Relaxed structures from a DFT study of Sn on Ru's site at the basal ⟨a⟩ edge dislocation in Ru (P63/mmc)

They can include metastable forms and reference structures, such as a clean host or a free molecule. Learned potentials proposed many of the starting structures, and made any amorphous part.

The defect in the dipole's cell (Ru743Sn), relaxed in PBEsol with the first 498 atoms held:
744
Lattice="41.8698 0 0 0.0729 25.5336 2.3305 0 0 9.3219" pbc="T T T"
Ru 9.901 5.577 0.554
Ru 4.471 1.298 0.74
Ru 15.733 1.311 0.733
Ru 7.262 1.406 0.698
Ru 10.095 1.443 0.69
Ru 12.938 1.419 0.696
Ru 4.173 5.471 0.749
Ru 16.022 5.474 0.738
Ru 7.103 5.578 0.681
Ru 13.245 5.621 0.669
Ru 40.768 1.008 0.784
Ru 1.676 1.15 0.764
Ru 18.534 1.159 0.763
Ru 32.416 4.92 0.789
Ru 26.981 4.971 0.786
Ru 35.134 4.976 0.785
Ru 24.264 5.072 0.781
Ru 37.849 5.077 0.781
Ru 21.541 5.201 0.775
Ru 40.57 5.202 0.775
Ru 1.43 5.335 0.768
Ru 18.815 5.339 0.767
Ru 8.628 3.496 1.405
Ru 11.547 3.532 1.365
Ru 0.19 3.17 1.537
Ru 20.036 3.173 1.536
Ru 2.963 3.311 1.514
Ru 17.249 3.324 1.504
Ru 5.788 3.47 1.456
Ru 14.428 3.473 1.461
Ru 31.063 7.032 1.546
Ru 25.691 7.139 1.548
Ru 28.376 7.061 1.546
Ru 33.751 7.065 1.547
Ru 36.436 7.144 1.549
Ru 36.339 11.405 1.531
Ru 38.963 11.541 1.546
Ru 36.548 2.911 1.566
Ru 22.799 3.031 1.552
Ru 39.3 3.033 1.553
Ru 23.013 7.254 1.551
Ru 39.115 7.257 1.551
Ru 20.35 7.39 1.56
Ru 41.782 7.389 1.557
Ru 2.553 7.53 1.575
Ru 17.712 7.539 1.58
Ru 5.15 7.698 1.622
Ru 15.136 7.723 1.636
Ru 20.576 11.691 1.563
Ru 41.578 11.687 1.561
Ru 2.316 11.837 1.58
Ru 17.971 11.848 1.583
Ru 4.92 11.984 1.602
Ru 15.368 11.998 1.605
Ru 7.533 12.089 1.621
Ru 10.146 12.115 1.636
Ru 12.755 12.094 1.623
Ru 41.43 16 1.55
Ru 2.19 16.139 1.56
Ru 18.112 16.15 1.561
Ru 4.835 16.262 1.568
Ru 7.493 16.35 1.574
Ru 15.468 16.273 1.569
Ru 10.153 16.38 1.577
Ru 12.812 16.356 1.575
Ru 7.663 7.888 1.708
Ru 12.62 7.874 1.74
Ru 10.159 7.818 1.769
Ru 11.422 5.6 2.842
Ru 8.68 5.588 2.918
Ru 8.665 1.425 3.028
Ru 11.523 1.447 3.008
Ru 14.332 1.374 3.049
Ru 5.598 5.536 3.048
Ru 39.378 0.937 3.123
Ru 0.287 1.079 3.105
Ru 19.927 1.083 3.104
Ru 3.072 1.224 3.084
Ru 17.135 1.235 3.081
Ru 5.876 1.366 3.051
Ru 33.775 4.941 3.117
Ru 25.622 5.018 3.114
Ru 36.492 5.023 3.114
Ru 22.904 5.135 3.109
Ru 39.209 5.138 3.109
Ru 0.062 5.268 3.103
Ru 20.179 5.269 3.102
Ru 2.804 5.402 3.094
Ru 17.424 5.408 3.087
Ru 14.637 5.551 3.055
Ru 28.409 9.181 3.082
Ru 31.069 9.156 3.08
Ru 33.728 9.185 3.083
Ru 25.753 9.265 3.088
Ru 36.386 9.271 3.089
Ru 23.11 9.389 3.096
Ru 39.031 9.393 3.096
Ru 20.483 9.535 3.108
Ru 41.662 9.532 3.106
Ru 2.405 9.682 3.123
Ru 17.877 9.694 3.126
Ru 38.906 13.695 3.076
Ru 20.646 13.848 3.094
Ru 41.514 13.845 3.095
Ru 2.259 13.991 3.11
Ru 18.035 14.002 3.112
Ru 4.883 14.128 3.126
Ru 15.413 14.139 3.127
Ru 7.516 14.218 3.138
Ru 12.781 14.225 3.141
Ru 10.149 14.255 3.145
Ru 41.309 18.143 3.099
Ru 2.106 18.274 3.105
Ru 18.208 18.285 3.106
Ru 4.784 18.389 3.108
Ru 15.529 18.399 3.109
Ru 7.47 18.469 3.11
Ru 10.157 18.503 3.111
Ru 12.845 18.476 3.11
Ru 41.029 22.362 3.119
Ru 1.918 22.499 3.104
Ru 18.419 22.509 3.104
Ru 4.67 22.621 3.091
Ru 15.664 22.633 3.09
Ru 7.418 22.709 3.08
Ru 10.166 22.745 3.076
Ru 12.916 22.717 3.08
Ru 4.992 9.849 3.151
Ru 15.295 9.866 3.158
Ru 7.577 9.971 3.202
Ru 10.145 9.992 3.228
Ru 12.716 9.982 3.209
Ru 10.095 3.496 3.707
Ru 12.965 3.523 3.729
Ru 4.374 3.387 3.818
Ru 15.847 3.402 3.819
Ru 7.219 3.535 3.766
Ru 6.004 24.78 3.836
Ru 14.339 24.794 3.835
Ru 8.776 24.852 3.818
Ru 11.563 24.857 3.816
Ru 37.924 2.969 3.89
Ru 21.42 3.101 3.875
Ru 40.679 3.101 3.876
Ru 1.574 3.241 3.858
Ru 18.645 3.248 3.851
Ru 29.719 7.038 3.877
Ru 32.407 7.041 3.877
Ru 27.032 7.095 3.877
Ru 35.094 7.098 3.878
Ru 24.351 7.192 3.88
Ru 37.776 7.198 3.88
Ru 21.679 7.32 3.885
Ru 40.451 7.322 3.884
Ru 1.236 7.458 3.894
Ru 19.028 7.463 3.896
Ru 3.858 7.61 3.922
Ru 16.419 7.627 3.931
Ru 37.652 11.47 3.869
Ru 21.881 11.614 3.884
Ru 40.271 11.614 3.884
Ru 1.012 11.762 3.901
Ru 19.273 11.769 3.903
Ru 3.618 11.914 3.922
Ru 16.671 11.926 3.925
Ru 6.225 12.043 3.942
Ru 14.065 12.057 3.946
Ru 40.121 15.926 3.873
Ru 0.873 16.07 3.886
Ru 19.427 16.079 3.886
Ru 3.511 16.205 3.895
Ru 16.792 16.215 3.895
Ru 6.163 16.311 3.901
Ru 14.141 16.321 3.902
Ru 8.823 16.374 3.906
Ru 11.482 16.376 3.906
Ru 0.649 20.329 3.881
Ru 3.369 20.455 3.876
Ru 16.955 20.466 3.876
Ru 6.086 20.557 3.871
Ru 8.803 20.618 3.868
Ru 11.521 20.618 3.868
Ru 14.239 20.567 3.871
Ru 39.541 24.381 3.892
Ru 0.451 24.524 3.873
Ru 19.899 24.53 3.872
Ru 3.228 24.663 3.855
Ru 17.116 24.674 3.852
Ru 6.408 7.809 3.983
Ru 13.884 7.835 4.021
Ru 8.841 12.116 3.961
Ru 11.449 12.112 3.962
Ru 8.9 7.882 4.086
Ru 11.399 7.853 4.086
Ru 10.269 5.571 5.209
Ru 13.051 5.58 5.301
Ru 40.768 1.008 5.445
Ru 1.677 1.151 5.426
Ru 18.533 1.158 5.423
Ru 4.471 1.296 5.399
Ru 15.732 1.314 5.398
Ru 7.263 1.408 5.362
Ru 10.099 1.441 5.35
Ru 12.938 1.415 5.354
Ru 32.417 4.917 5.449
Ru 26.981 4.971 5.446
Ru 35.133 4.976 5.447
Ru 24.264 5.072 5.442
Ru 37.85 5.078 5.442
Ru 21.542 5.2 5.436
Ru 40.57 5.203 5.437
Ru 1.424 5.335 5.429
Ru 18.805 5.34 5.428
Ru 4.2 5.466 5.408
Ru 16.055 5.485 5.403
Ru 6.974 5.611 5.356
Ru 27.08 9.217 5.416
Ru 29.738 9.161 5.411
Ru 32.398 9.161 5.412
Ru 35.058 9.222 5.416
Ru 24.429 9.324 5.422
Ru 37.711 9.328 5.423
Ru 21.794 9.461 5.431
Ru 40.349 9.462 5.431
Ru 1.101 9.605 5.444
Ru 19.177 9.613 5.447
Ru 40.21 13.77 5.416
Ru 0.951 13.918 5.433
Ru 19.341 13.926 5.434
Ru 3.57 14.062 5.449
Ru 0.77 18.21 5.434
Ru 3.444 18.335 5.437
Ru 16.87 18.346 5.438
Ru 6.126 18.435 5.439
Ru 14.188 18.442 5.44
Ru 8.813 18.493 5.441
Ru 11.502 18.498 5.441
Ru 0.54 22.431 5.442
Ru 3.295 22.563 5.428
Ru 17.041 22.574 5.428
Ru 6.044 22.671 5.416
Ru 8.793 22.734 5.408
Ru 11.54 22.739 5.406
Ru 14.29 22.681 5.415
Ru 3.703 9.761 5.466
Ru 16.585 9.782 5.469
Ru 6.28 9.925 5.505
Ru 14.003 9.938 5.516
Ru 16.725 14.076 5.45
Ru 6.198 14.183 5.463
Ru 8.833 14.246 5.474
Ru 14.098 14.19 5.466
Ru 11.465 14.251 5.474
Ru 8.864 9.995 5.552
Ru 11.425 9.997 5.553
Ru 8.654 3.524 6.037
Ru 5.778 3.46 6.131
Ru 11.563 3.492 6.06
Ru 14.411 3.491 6.104
Ru 10.173 24.868 6.145
Ru 36.549 2.911 6.227
Ru 22.8 3.03 6.213
Ru 39.301 3.033 6.214
Ru 0.189 3.17 6.199
Ru 20.034 3.174 6.195
Ru 2.968 3.313 6.171
Ru 17.253 3.323 6.17
Ru 31.063 7.032 6.207
Ru 25.691 7.139 6.209
Ru 28.375 7.061 6.207
Ru 33.75 7.065 6.208
Ru 36.436 7.144 6.209
Ru 23.013 7.254 6.212
Ru 39.115 7.258 6.212
Ru 20.35 7.39 6.219
Ru 41.782 7.389 6.219
Ru 2.556 7.528 6.234
Ru 17.717 7.541 6.242
Ru 36.338 11.404 6.192
Ru 38.963 11.541 6.207
Ru 20.576 11.691 6.224
Ru 41.578 11.687 6.222
Ru 2.316 11.837 6.241
Ru 17.971 11.849 6.244
Ru 41.43 15.999 6.211
Ru 2.19 16.139 6.221
Ru 18.112 16.15 6.222
Ru 4.835 16.262 6.229
Ru 7.493 16.349 6.235
Ru 15.468 16.273 6.23
Ru 10.152 16.38 6.238
Ru 12.812 16.356 6.235
Ru 41.158 20.264 6.215
Ru 2.01 20.394 6.209
Ru 18.316 20.404 6.209
Ru 4.727 20.509 6.204
Ru 15.597 20.52 6.204
Ru 7.445 20.594 6.2
Ru 10.162 20.626 6.198
Ru 12.879 20.6 6.2
Ru 40.931 24.453 6.213
Ru 1.84 24.595 6.194
Ru 18.507 24.604 6.193
Ru 4.617 24.726 6.174
Ru 15.727 24.736 6.174
Ru 7.388 24.823 6.159
Ru 12.949 24.831 6.153
Ru 5.148 7.696 6.282
Ru 15.139 7.734 6.302
Ru 4.92 11.984 6.263
Ru 15.369 11.998 6.266
Ru 7.533 12.088 6.28
Ru 10.145 12.115 6.297
Ru 12.755 12.094 6.286
Ru 10.139 7.82 6.431
Ru 7.669 7.877 6.381
Ru 12.633 7.89 6.387
Ru 8.727 5.606 7.514
Ru 11.46 5.591 7.553
Ru 3.073 1.223 7.745
Ru 17.135 1.237 7.741
Ru 5.872 1.363 7.715
Ru 8.673 1.441 7.674
Ru 11.529 1.432 7.689
Ru 14.325 1.382 7.705
Ru 5.578 5.539 7.727
Ru 14.614 5.551 7.693
Ru 28.409 9.181 7.743
Ru 31.068 9.156 7.74
Ru 33.728 9.184 7.744
Ru 25.753 9.266 7.749
Ru 38.906 13.695 7.737
Ru 7.418 22.709 7.742
Ru 10.167 22.744 7.737
Ru 12.915 22.716 7.74
Ru 39.378 0.937 7.785
Ru 0.286 1.079 7.766
Ru 19.926 1.083 7.765
Ru 33.775 4.941 7.779
Ru 25.622 5.018 7.775
Ru 36.492 5.023 7.775
Ru 22.904 5.135 7.77
Ru 39.209 5.138 7.77
Ru 0.06 5.268 7.764
Ru 20.178 5.269 7.763
Ru 2.807 5.401 7.752
Ru 17.427 5.41 7.752
Ru 36.386 9.271 7.75
Ru 23.109 9.389 7.757
Ru 39.031 9.393 7.757
Ru 20.483 9.535 7.768
Ru 41.662 9.532 7.768
Ru 2.405 9.682 7.783
Ru 17.878 9.694 7.788
Ru 4.992 9.846 7.812
Ru 15.296 9.871 7.82
Ru 20.646 13.849 7.755
Ru 41.515 13.844 7.756
Ru 2.259 13.991 7.771
Ru 18.035 14.002 7.772
Ru 4.883 14.127 7.786
Ru 15.413 14.14 7.789
Ru 7.516 14.219 7.8
Ru 12.781 14.225 7.801
Ru 10.149 14.255 7.806
Ru 41.309 18.143 7.761
Ru 2.105 18.275 7.767
Ru 18.207 18.285 7.767
Ru 4.785 18.389 7.769
Ru 15.53 18.399 7.77
Ru 7.469 18.47 7.771
Ru 10.158 18.503 7.772
Ru 12.845 18.476 7.771
Ru 41.028 22.362 7.781
Ru 1.919 22.499 7.765
Ru 18.419 22.508 7.765
Ru 4.671 22.622 7.751
Ru 15.664 22.633 7.752
Ru 7.572 9.978 7.861
Ru 10.147 9.992 7.889
Ru 12.711 9.979 7.872
Ru 7.233 3.523 8.403
Ru 10.09 3.501 8.373
Ru 12.978 3.547 8.415
Ru 21.419 3.101 8.536
Ru 40.678 3.101 8.538
Ru 1.576 3.241 8.517
Ru 18.647 3.249 8.515
Ru 4.365 3.387 8.488
Ru 15.836 3.402 8.469
Ru 29.719 7.039 8.538
Ru 32.407 7.04 8.538
Ru 27.032 7.094 8.539
Ru 35.094 7.1 8.539
Ru 24.351 7.193 8.541
Ru 37.776 7.197 8.541
Ru 21.679 7.32 8.545
Ru 40.451 7.322 8.545
Ru 37.652 11.469 8.53
Ru 21.881 11.613 8.545
Ru 40.271 11.614 8.545
Ru 40.12 15.926 8.534
Ru 0.873 16.071 8.547
Ru 19.428 16.078 8.547
Ru 0.649 20.33 8.542
Ru 3.37 20.455 8.537
Ru 16.956 20.466 8.537
Ru 6.086 20.557 8.532
Ru 8.803 20.615 8.529
Ru 11.521 20.622 8.529
Ru 14.238 20.566 8.532
Ru 0.45 24.524 8.534
Ru 19.899 24.531 8.533
Ru 3.229 24.663 8.515
Ru 17.116 24.675 8.513
Ru 6.003 24.781 8.498
Ru 8.778 24.85 8.479
Ru 14.338 24.793 8.495
Ru 11.565 24.858 8.479
Ru 37.923 2.969 8.551
Ru 1.237 7.458 8.554
Ru 19.03 7.463 8.559
Ru 3.858 7.607 8.583
Ru 16.42 7.631 8.595
Ru 1.012 11.762 8.562
Ru 19.273 11.769 8.564
Ru 3.618 11.912 8.583
Ru 16.671 11.928 8.587
Ru 6.224 12.047 8.604
Ru 8.841 12.112 8.62
Ru 11.449 12.118 8.625
Ru 14.064 12.053 8.607
Ru 3.511 16.204 8.556
Ru 16.792 16.216 8.557
Ru 6.163 16.312 8.562
Ru 14.141 16.32 8.564
Ru 8.823 16.373 8.567
Ru 11.483 16.377 8.567
Ru 39.541 24.382 8.554
Ru 6.411 7.811 8.66
Ru 13.888 7.837 8.66
Ru 8.905 7.877 8.739
Ru 11.405 7.865 8.753
Ru 27.08 9.218 10.076
Ru 29.738 9.159 10.072
Ru 32.398 9.162 10.073
Ru 35.058 9.221 10.077
Ru 24.429 9.323 10.083
Ru 37.71 9.328 10.084
Ru 21.794 9.461 10.093
Ru 40.349 9.461 10.092
Ru 1.102 9.605 10.105
Ru 19.177 9.613 10.107
Ru 3.701 9.763 10.126
Ru 16.581 9.779 10.133
Ru 40.21 13.77 10.077
Ru 0.951 13.918 10.094
Ru 19.341 13.926 10.095
Ru 3.57 14.063 10.11
Ru 16.725 14.075 10.112
Ru 6.198 14.181 10.124
Ru 8.833 14.248 10.134
Ru 11.465 14.249 10.136
Ru 14.098 14.192 10.126
Ru 0.77 18.21 10.094
Ru 3.444 18.335 10.098
Ru 16.87 18.346 10.099
Ru 6.126 18.434 10.101
Ru 14.188 18.444 10.101
Ru 8.813 18.495 10.102
Ru 11.502 18.497 10.102
Ru 0.54 22.431 10.102
Ru 3.295 22.563 10.089
Ru 17.041 22.575 10.089
Ru 6.044 22.671 10.077
Ru 8.793 22.735 10.068
Ru 11.541 22.739 10.069
Ru 14.289 22.68 10.076
Ru 6.283 9.923 10.167
Ru 14.004 9.938 10.177
Ru 8.863 10.001 10.21
Ru 11.424 9.991 10.218
Ru 4.617 24.724 10.837
Ru 15.725 24.739 10.833
Ru 7.392 24.823 10.816
Ru 12.953 24.833 10.817
Ru 10.167 24.869 10.807
Ru 41.159 20.264 10.876
Ru 2.01 20.394 10.87
Ru 18.316 20.404 10.87
Ru 4.728 20.509 10.865
Ru 15.597 20.52 10.865
Ru 7.445 20.593 10.861
Ru 10.162 20.626 10.859
Ru 12.88 20.6 10.861
Ru 40.932 24.453 10.874
Ru 1.84 24.595 10.855
Ru 18.506 24.604 10.854
Ru 29.664 0.649 0.818
Ru 26.892 0.726 0.812
Ru 32.449 0.674 0.821
Ru 35.224 0.761 0.812
Ru 24.104 0.864 0.798
Ru 37.998 0.878 0.798
Ru 21.318 1.011 0.782
Ru 29.699 4.913 0.783
Ru 28.436 11.303 1.522
Ru 31.071 11.273 1.518
Ru 33.708 11.309 1.525
Ru 25.804 11.392 1.533
Ru 23.184 11.535 1.548
Ru 28.487 15.535 1.472
Ru 31.066 15.507 1.462
Ru 33.64 15.561 1.491
Ru 25.913 15.662 1.509
Ru 36.216 15.706 1.522
Ru 23.334 15.843 1.538
Ru 38.811 15.853 1.539
Ru 28.31 2.807 1.569
Ru 31.052 2.781 1.57
Ru 33.799 2.825 1.569
Ru 25.561 2.899 1.561
Ru 20.732 16.003 1.552
Ru 28.456 13.425 3.047
Ru 31.071 13.395 3.04
Ru 28.557 17.602 2.989
Ru 31.037 17.601 2.957
Ru 33.531 17.672 3.013
Ru 26.055 17.81 3.034
Ru 28.282 0.678 3.147
Ru 33.837 0.716 3.145
Ru 25.499 0.792 3.134
Ru 36.612 0.818 3.135
Ru 22.712 0.938 3.119
Ru 28.342 4.931 3.115
Ru 31.056 4.903 3.116
Ru 33.688 13.445 3.051
Ru 25.844 13.533 3.058
Ru 36.297 13.555 3.063
Ru 23.246 13.688 3.078
Ru 36.057 17.857 3.064
Ru 23.489 17.997 3.084
Ru 38.665 18.003 3.089
Ru 20.863 18.149 3.098
Ru 23.95 22.221 3.137
Ru 38.278 22.227 3.133
Ru 21.176 22.369 3.117
Ru 31.054 0.651 3.153
Ru 32.659 21.992 3.196
Ru 26.778 22.056 3.175
Ru 35.493 22.097 3.17
Ru 29.712 21.99 3.283
Ru 29.782 15.502 3.8
Ru 32.347 15.525 3.8
Ru 27.201 15.585 3.82
Ru 34.93 15.623 3.843
Ru 26.936 2.847 3.895
Ru 29.681 2.783 3.903
Ru 32.426 2.797 3.901
Ru 35.176 2.867 3.896
Ru 24.182 2.962 3.885
Ru 27.119 11.339 3.857
Ru 29.753 11.276 3.852
Ru 32.39 11.285 3.852
Ru 35.024 11.354 3.86
Ru 24.493 11.46 3.87
Ru 24.626 15.755 3.86
Ru 37.513 15.78 3.862
Ru 22.037 15.925 3.875
Ru 25.143 20.06 3.906
Ru 37.08 20.069 3.902
Ru 22.389 20.201 3.888
Ru 39.806 20.195 3.89
Ru 19.671 20.339 3.882
Ru 28.299 24.085 3.945
Ru 31.154 24.075 3.934
Ru 33.973 24.127 3.928
Ru 25.487 24.222 3.905
Ru 36.772 24.254 3.907
Ru 22.681 24.384 3.887
Ru 27.876 19.869 4.006
Ru 34.271 19.963 3.962
Ru 31.518 19.866 4.09
Ru 32.283 17.605 5.298
Ru 27.308 17.679 5.334
Ru 29.783 17.678 5.264
Ru 21.318 1.011 5.443
Ru 29.699 4.911 5.446
Ru 29.764 13.406 5.373
Ru 32.38 13.412 5.377
Ru 27.148 13.47 5.384
Ru 34.994 13.493 5.388
Ru 24.544 13.606 5.399
Ru 37.6 13.625 5.402
Ru 21.945 13.769 5.417
Ru 34.781 17.759 5.367
Ru 24.783 17.91 5.395
Ru 37.357 17.933 5.409
Ru 22.179 18.077 5.423
Ru 39.983 18.071 5.428
Ru 19.536 18.218 5.434
Ru 19.794 22.44 5.441
Ru 26.888 0.731 5.466
Ru 29.667 0.657 5.481
Ru 32.446 0.679 5.48
Ru 35.226 0.767 5.468
Ru 24.104 0.866 5.457
Ru 37.999 0.878 5.459
Ru 31.201 21.99 5.543
Ru 34.074 22.036 5.527
Ru 25.352 22.144 5.48
Ru 36.89 22.163 5.475
Ru 22.563 22.294 5.457
Ru 39.658 22.294 5.456
Ru 28.265 21.933 5.551
Ru 28.493 15.539 6.131
Ru 31.06 15.512 6.125
Ru 28.308 2.808 6.23
Ru 31.053 2.782 6.234
Ru 33.8 2.828 6.23
Ru 25.56 2.902 6.221
Ru 28.436 11.303 6.184
Ru 31.071 11.272 6.181
Ru 33.707 11.314 6.186
Ru 25.804 11.395 6.195
Ru 23.184 11.535 6.208
Ru 33.64 15.557 6.158
Ru 25.91 15.66 6.177
Ru 36.22 15.701 6.184
Ru 23.334 15.843 6.198
Ru 38.811 15.853 6.201
Ru 20.732 16.004 6.213
Ru 35.713 20.005 6.246
Ru 23.768 20.131 6.224
Ru 38.437 20.133 6.225
Ru 21.029 20.271 6.215
Ru 26.903 24.138 6.245
Ru 35.378 24.192 6.245
Ru 24.078 24.307 6.226
Ru 38.161 24.32 6.229
Ru 21.29 24.458 6.209
Ru 26.52 19.98 6.26
Ru 32.71 19.962 6.342
Ru 29.721 24.048 6.283
Ru 32.569 24.095 6.263
Ru 29.978 19.9 6.442
Ru 28.579 17.643 7.594
Ru 31.016 17.64 7.603
Ru 28.455 13.43 7.707
Ru 31.072 13.405 7.703
Ru 33.687 13.441 7.714
Ru 25.846 13.535 7.722
Ru 36.296 13.558 7.725
Ru 23.246 13.689 7.738
Ru 33.524 17.673 7.656
Ru 26.06 17.815 7.701
Ru 36.054 17.864 7.727
Ru 23.493 17.999 7.743
Ru 28.281 0.678 7.807
Ru 31.054 0.65 7.814
Ru 33.841 0.721 7.808
Ru 25.493 0.799 7.795
Ru 36.613 0.819 7.797
Ru 22.711 0.939 7.781
Ru 28.342 4.932 7.776
Ru 31.056 4.908 7.778
Ru 38.662 18.002 7.752
Ru 20.863 18.149 7.76
Ru 26.768 22.061 7.831
Ru 35.496 22.097 7.822
Ru 23.955 22.222 7.801
Ru 38.277 22.229 7.795
Ru 21.175 22.369 7.777
Ru 29.71 21.944 7.935
Ru 32.663 22.035 7.88
Ru 29.777 15.517 8.442
Ru 24.181 2.963 8.548
Ru 27.119 11.339 8.519
Ru 29.753 11.281 8.51
Ru 32.389 11.283 8.513
Ru 35.024 11.356 8.521
Ru 24.493 11.461 8.531
Ru 32.352 15.522 8.472
Ru 27.202 15.594 8.484
Ru 34.927 15.633 8.504
Ru 24.628 15.758 8.519
Ru 37.512 15.779 8.525
Ru 22.038 15.925 8.537
Ru 22.388 20.202 8.549
Ru 19.672 20.339 8.543
Ru 22.681 24.384 8.548
Ru 26.936 2.849 8.557
Ru 29.682 2.775 8.563
Ru 32.425 2.799 8.563
Ru 35.176 2.868 8.558
Ru 27.896 19.874 8.575
Ru 34.278 19.966 8.593
Ru 25.146 20.06 8.571
Ru 37.08 20.072 8.567
Ru 39.805 20.194 8.55
Ru 28.3 24.102 8.581
Ru 31.143 24.065 8.596
Ru 25.482 24.234 8.564
Ru 33.987 24.153 8.586
Ru 36.771 24.256 8.566
Ru 31.504 19.888 8.679
Ru 29.793 17.602 9.9
Ru 29.764 13.402 10.034
Ru 32.379 13.415 10.039
Ru 27.149 13.473 10.044
Ru 34.994 13.493 10.049
Ru 27.317 17.704 10.009
Ru 32.256 17.653 9.959
Ru 34.778 17.775 10.025
Ru 24.544 13.605 10.059
Ru 37.598 13.626 10.063
Ru 21.945 13.768 10.077
Ru 24.782 17.907 10.053
Ru 37.352 17.937 10.072
Ru 22.179 18.076 10.084
Ru 39.982 18.071 10.088
Ru 19.536 18.218 10.094
Ru 25.363 22.151 10.144
Ru 36.897 22.162 10.14
Ru 22.554 22.295 10.117
Ru 39.659 22.295 10.115
Ru 19.795 22.44 10.102
Ru 28.154 22.027 10.164
Ru 31.275 22.009 10.211
Ru 34.086 22.057 10.172
Ru 26.48 19.969 10.921
Ru 35.681 20.021 10.905
Ru 23.768 20.133 10.881
Ru 38.451 20.131 10.887
Ru 21.028 20.271 10.876
Ru 29.721 24.029 10.935
Ru 32.588 24.109 10.93
Ru 26.88 24.167 10.914
Ru 35.381 24.196 10.908
Ru 24.077 24.308 10.885
Ru 38.163 24.32 10.89
Ru 21.288 24.459 10.871
Sn 29.677 19.918 11.039
Ru 32.988 19.886 10.986
